Relaxed structures: InAs0.375P0.625/Hg0.5Cd0.5Se on GaSb(110)

Each layer is strained to the substrate's lattice, and an alloy is one quasirandom cell.

A superlattice of the two layers (As12Cd16Hg16In32P20Se32), relaxed in r2SCAN:
128
Lattice="8.6394 0 0 0 12.218 0 0 0 34.0393" pbc="T T T"
P 6.481 4.686 1.004
P 2.16 10.734 1.012
P 6.479 10.731 1.036
As 2.159 4.74 1.08
In 4.392 6.155 1.126
In 8.566 6.159 1.127
In 4.321 12.13 1.066
In 8.638 12.129 1.061
As 4.34 1.606 3.087
As 8.619 1.604 3.083
In 2.159 3.102 3.123
In 6.48 3.174 3.054
P 4.336 7.777 3.112
P 8.623 7.777 3.117
In 2.16 9.21 3.058
In 6.48 9.259 3.123
In 4.37 0.055 5.226
In 8.589 0.054 5.222
As 2.16 4.703 5.217
As 6.48 4.703 5.205
In 4.322 6.254 5.195
In 8.638 6.254 5.198
As 2.16 10.775 5.196
P 6.479 10.771 5.213
P 4.334 1.605 7.277
P 8.625 1.607 7.27
In 2.16 3.047 7.278
In 6.479 3.092 7.308
P 4.333 7.768 7.269
P 8.626 7.768 7.272
In 2.16 9.192 7.301
In 6.479 9.234 7.269
In -0.001 0.009 9.284
In 4.32 0.009 9.293
As 2.16 4.714 9.331
P 6.479 4.71 9.316
In 4.369 6.215 9.314
In 8.59 6.215 9.317
P 2.159 10.773 9.32
P 6.48 10.775 9.324
As 4.336 1.608 11.394
As 8.622 1.611 11.381
In 2.161 3.124 11.428
In 6.477 3.176 11.367
P 4.334 7.775 11.367
P 8.624 7.772 11.372
In 2.159 9.212 11.361
In 6.479 9.258 11.404
In -0.001 6.255 13.45
In 4.32 6.262 13.445
In 8.59 0.05 13.507
In 4.369 0.073 13.54
As 2.163 4.719 13.528
As 6.476 4.72 13.51
As 2.164 10.789 13.492
P 6.475 10.778 13.499
P 8.632 1.649 15.502
P 4.325 7.771 15.509
P 8.633 7.773 15.506
In 6.479 9.185 15.509
P 4.328 1.582 15.597
In 2.191 3.019 15.554
In 6.45 3.032 15.554
In 2.159 9.158 15.555
Hg 4.328 6.21 17.424
Hg 8.633 6.202 17.412
Hg 0.002 0.145 17.451
Cd 4.319 0.006 17.593
Se 2.161 4.538 17.709
Se 6.48 4.53 17.721
Se 2.143 10.648 17.725
Se 6.494 10.642 17.705
Se 4.342 7.494 19.829
Se 8.626 7.501 19.809
Se 0.002 1.373 19.861
Se 4.316 1.385 19.867
Hg 2.149 2.945 19.879
Hg 6.488 2.933 19.891
Hg 2.166 9.021 19.898
Cd 6.482 9.047 19.86
Se 2.166 4.494 22.04
Cd 4.322 6.023 22.022
Hg 8.627 6.034 22.021
Se 6.478 10.568 22.027
Cd 4.326 12.11 22.048
Cd 8.635 12.096 22.04
Se 6.464 4.474 22.063
Se 2.164 10.587 22.059
Se 4.34 1.4 24.224
Se 8.626 1.409 24.203
Hg 2.165 2.95 24.21
Cd 6.481 2.957 24.229
Se 4.321 7.537 24.198
Se 8.636 7.554 24.219
Cd 2.164 9.064 24.225
Cd 6.473 9.074 24.214
Se 2.159 4.479 26.394
Se 6.482 4.465 26.403
Hg 4.324 6.033 26.402
Hg 8.636 6.036 26.409
Se 2.173 10.58 26.394
Se 6.457 10.559 26.405
Cd 4.321 12.124 26.405
Hg 8.628 12.113 26.397
Se 0 1.405 28.596
Se 4.316 1.393 28.59
Hg 2.161 2.966 28.576
Hg 6.475 2.959 28.596
Se 4.336 7.527 28.616
Se 8.632 7.545 28.609
Hg 2.171 9.085 28.598
Cd 6.478 9.079 28.596
Se 2.174 4.458 30.775
Se 6.459 4.458 30.802
Hg 0.002 5.984 30.768
Cd 4.313 6.006 30.778
Se 2.161 10.597 30.796
Se 6.479 10.586 30.772
Cd 4.323 12.122 30.771
Cd 8.636 12.119 30.768
Se 4.33 1.452 32.944
Se 8.633 1.453 32.94
Se 4.329 7.596 32.937
Se 8.629 7.605 32.948
Cd 2.161 9.183 33.048
Cd 6.478 9.21 33.046
Hg 2.162 3.128 33.133
Cd 6.483 3.069 33.074
